Relaxed structures: CuAu(101) on PbO(001) (litharge structure)

The metal film is strained to fit the substrate, and the learned potential PET-MAD placed it. DFT then relaxed the substrate's upper half and the film's two nearest planes, with the rest of the film rigid.

The substrate's slab alone (20 O and 20 Pb atoms), relaxed in r2SCAN+rVV10:
40
Lattice="3.9789 3.9789 0 -11.9366 7.9578 0 0 0 28.133" pbc="T T F"
Pb -0.001 1.99 5.5
Pb -7.959 5.969 5.5
Pb -3.98 5.969 5.5
Pb -0.001 5.969 5.5
Pb -7.959 9.948 5.5
O -0.002 0.003 6.695
O -1.992 1.991 6.697
O 1.987 1.991 6.697
O -3.981 3.981 6.695
O -0.002 3.981 6.695
O -5.97 5.97 6.697
O -1.992 5.97 6.697
O -7.96 7.96 6.695
O -3.981 7.96 6.695
O -5.97 9.948 6.697
Pb -5.968 3.979 7.889
Pb -1.99 3.979 7.889
Pb 1.989 3.979 7.889
Pb -9.947 7.958 7.889
Pb -5.968 7.958 7.889
Pb 0.004 5.963 10.648
Pb 0.002 1.986 10.662
Pb -7.952 5.958 10.65
Pb -3.986 5.972 10.652
Pb -7.966 9.952 10.652
O -1.988 1.988 11.847
O -3.98 3.978 11.829
O 0.001 3.977 11.847
O -1.99 5.968 11.826
O -7.957 7.954 11.823
O -5.969 9.944 11.824
O 1.988 1.987 11.86
O 3.978 3.978 11.859
O -5.97 5.964 11.857
O -3.98 7.955 11.858
Pb -1.994 3.982 13.025
Pb 1.986 3.98 13.047
Pb -9.94 7.947 13.03
Pb -1.984 7.948 13.033
Pb -5.976 7.962 13.031

The substrate's slab alone (20 O and 20 Pb atoms), relaxed in r2SCAN+rVV10:
40
Lattice="3.9789 3.9789 0 -11.9366 7.9578 0 0 0 28.133" pbc="T T F"
Pb -0.001 1.99 5.5
Pb -7.959 5.969 5.5
Pb -3.98 5.969 5.5
Pb -0.001 5.969 5.5
Pb -7.959 9.948 5.5
O -0.002 0.003 6.695
O -1.992 1.991 6.697
O 1.987 1.991 6.697
O -3.981 3.981 6.695
O -0.002 3.981 6.695
O -5.97 5.97 6.697
O -1.992 5.97 6.697
O -7.96 7.96 6.695
O -3.981 7.96 6.695
O -5.97 9.948 6.697
Pb -5.968 3.979 7.889
Pb -1.99 3.979 7.889
Pb 1.989 3.979 7.889
Pb -9.947 7.958 7.889
Pb -5.968 7.958 7.889
Pb -0.003 1.988 10.549
Pb -7.961 5.967 10.549
Pb -3.982 5.967 10.549
Pb -0.003 5.967 10.549
Pb -7.961 9.945 10.549
O -1.993 1.988 11.736
O 1.986 1.988 11.736
O -3.982 3.977 11.736
O -0.003 3.977 11.736
O 3.975 3.977 11.736
O -5.972 5.966 11.736
O -1.993 5.966 11.736
O -7.961 7.956 11.736
O -3.982 7.956 11.736
O -5.972 9.945 11.736
Pb -1.993 3.977 12.925
Pb 1.986 3.977 12.925
Pb -9.951 7.956 12.925
Pb -5.972 7.956 12.925
Pb -1.993 7.956 12.925

The strained film alone (24 Au and 24 Cu atoms), relaxed in r2SCAN+rVV10:
48
Lattice="3.9789 3.9789 0 -11.9366 7.9578 0 0 0 28.133" pbc="T T F"
Au -1.01 0.947 15.191
Au 0.98 2.937 15.191
Au -4.326 4.263 15.191
Au -2.336 6.252 15.191
Au -7.641 7.579 15.191
Au -5.652 9.568 15.191
Cu -1.627 3.553 15.271
Cu -6.932 4.879 15.272
Cu 0.363 5.542 15.271
Cu -4.942 6.868 15.272
Cu -10.248 8.195 15.271
Cu -8.258 10.184 15.271
Cu -0.381 2.308 17.398
Au -3.04 2.975 17.437
Cu 1.609 4.298 17.398
Au -1.051 4.965 17.437
Cu -3.696 5.624 17.398
Au -6.356 6.291 17.437
Cu -9.001 6.95 17.398
Cu -1.707 7.614 17.398
Au -4.366 8.28 17.437
Cu -7.012 8.94 17.398
Au -9.672 9.607 17.437
Au -7.682 11.596 17.437
Cu 0.935 0.99 19.607
Au -1.717 1.653 19.607
Cu 2.925 2.979 19.607
Au 0.272 3.642 19.607
Cu -2.38 4.305 19.607
Au -5.033 4.969 19.607
Cu -7.686 5.632 19.607
Cu -0.391 6.295 19.607
Au -3.044 6.958 19.607
Cu -5.696 7.621 19.607
Au -8.349 8.284 19.607
Au -6.359 10.274 19.607
Au -0.413 0.348 21.823
Au 1.577 2.338 21.823
Cu -1.076 3.001 21.823
Au -3.729 3.664 21.823
Cu -6.381 4.327 21.823
Cu 0.913 4.99 21.823
Au -1.739 5.653 21.823
Cu -4.392 6.317 21.823
Au -7.044 6.98 21.823
Cu -9.697 7.643 21.823
Au -5.055 8.969 21.823
Cu -7.707 9.632 21.823
